Relaxed crystal structures

LaPdGa2 (Cmcm), relaxed in r2SCAN:
{"group": "Cmcm", "cell": {"a": 4.611, "b": 10.414, "c": 6.754}, "sites": [["La", "4c", 0, 0.0977, 0.25], ["Pd", "4c", 0, 0.8077, 0.25], ["Ga", "8f", 0, 0.3751, 0.0603]]}

YbPtGa2 (Cmcm), relaxed in r2SCAN:
{"group": "Cmcm", "cell": {"a": 4.323, "b": 10.064, "c": 6.741}, "sites": [["Yb", "4c", 0, 0.0822, 0.25], ["Pt", "4c", 0, 0.7948, 0.25], ["Ga", "8f", 0, 0.3666, 0.0543]]}

YNiGa2 (Cmcm), relaxed in r2SCAN:
{"group": "Cmcm", "cell": {"a": 4.075, "b": 10.161, "c": 6.617}, "sites": [["Y", "4c", 0, 0.0691, 0.25], ["Ni", "4c", 0, 0.789, 0.25], ["Ga", "8f", 0, 0.3508, 0.055]]}

ThPdGa2 (Cmcm), relaxed in r2SCAN:
{"group": "Cmcm", "cell": {"a": 4.601, "b": 10.254, "c": 6.654}, "sites": [["Th", "4c", 0, 0.0974, 0.25], ["Pd", "4c", 0, 0.8032, 0.25], ["Ga", "8f", 0, 0.3786, 0.0559]]}

La3Ga (Cmcm), relaxed in PBE:
{"group": "Cmcm", "cell": {"a": 4.33, "b": 12.326, "c": 9.719}, "sites": [["La", "4c", 0, 0.0649, 0.25], ["Ga", "4c", 0, 0.756, 0.25], ["La", "8f", 0, 0.3584, 0.0487]]}

La3Ga (Cmcm), relaxed in r2SCAN:
{"group": "Cmcm", "cell": {"a": 4.389, "b": 12.626, "c": 9.671}, "sites": [["La", "4c", 0, 0.0674, 0.25], ["Ga", "4c", 0, 0.7526, 0.25], ["La", "8f", 0, 0.354, 0.0487]]}

La2ThGa (Cmcm), relaxed in r2SCAN:
{"group": "Cmcm", "cell": {"a": 4.202, "b": 12.188, "c": 9.74}, "sites": [["Th", "4c", 0, 0.0666, 0.25], ["Ga", "4c", 0, 0.7518, 0.25], ["La", "8f", 0, 0.3609, 0.048]]}

Th3Ga (Cmcm), relaxed in PBE:
{"group": "Cmcm", "cell": {"a": 4.27, "b": 11.688, "c": 9.486}, "sites": [["Th", "4c", 0, 0.0642, 0.25], ["Ga", "4c", 0, 0.7621, 0.25], ["Th", "8f", 0, 0.3602, 0.0491]]}

LaRh2Ga (Cmcm), relaxed in PBE:
{"group": "Cmcm", "cell": {"a": 4.172, "b": 11.071, "c": 6.655}, "sites": [["La", "4c", 0, 0.0815, 0.25], ["Ga", "4c", 0, 0.7999, 0.25], ["Rh", "8f", 0, 0.3552, 0.0386]]}

PaRhGa2 (Cmcm), relaxed in r2SCAN:
{"group": "Cmcm", "cell": {"a": 4.466, "b": 9.78, "c": 6.586}, "sites": [["Pa", "4c", 0, 0.0956, 0.25], ["Rh", "4c", 0, 0.8161, 0.25], ["Ga", "8f", 0, 0.3738, 0.052]]}

PaNiGa2 (Cmcm), relaxed in r2SCAN:
{"group": "Cmcm", "cell": {"a": 4.314, "b": 9.643, "c": 6.567}, "sites": [["Pa", "4c", 0, 0.0896, 0.25], ["Ni", "4c", 0, 0.7973, 0.25], ["Ga", "8f", 0, 0.3728, 0.0552]]}

PaCoGa2 (Cmcm), relaxed in r2SCAN:
{"group": "Cmcm", "cell": {"a": 4.278, "b": 9.479, "c": 6.611}, "sites": [["Pa", "4c", 0, 0.0861, 0.25], ["Co", "4c", 0, 0.8143, 0.25], ["Ga", "8f", 0, 0.367, 0.0532]]}

Ac3Ga (Cmcm), relaxed in PBE:
{"group": "Cmcm", "cell": {"a": 4.514, "b": 13.408, "c": 10.117}, "sites": [["Ac", "4c", 0, 0.0699, 0.25], ["Ga", "4c", 0, 0.7498, 0.25], ["Ac", "8f", 0, 0.3554, 0.0585]]}

PaRuGa2 (Cmcm), relaxed in r2SCAN:
{"group": "Cmcm", "cell": {"a": 4.533, "b": 9.486, "c": 6.762}, "sites": [["Pa", "4c", 0, 0.087, 0.25], ["Ru", "4c", 0, 0.8359, 0.25], ["Ga", "8f", 0, 0.3685, 0.052]]}

CeRuGa2 (Cmcm), relaxed in r2SCAN:
{"group": "Cmcm", "cell": {"a": 4.521, "b": 9.389, "c": 6.975}, "sites": [["Ce", "4c", 0, 0.0695, 0.25], ["Ru", "4c", 0, 0.8277, 0.25], ["Ga", "8f", 0, 0.3575, 0.0506]]}

PaIrGa2 (Cmcm), relaxed in PBEsol:
{"group": "Cmcm", "cell": {"a": 4.418, "b": 9.789, "c": 6.551}, "sites": [["Pa", "4c", 0, 0.0979, 0.25], ["Ir", "4c", 0, 0.8144, 0.25], ["Ga", "8f", 0, 0.374, 0.0508]]}

PaIrGa2 (Cmcm), relaxed in r2SCAN:
{"group": "Cmcm", "cell": {"a": 4.446, "b": 9.873, "c": 6.584}, "sites": [["Pa", "4c", 0, 0.0981, 0.25], ["Ir", "4c", 0, 0.814, 0.25], ["Ga", "8f", 0, 0.3739, 0.0515]]}
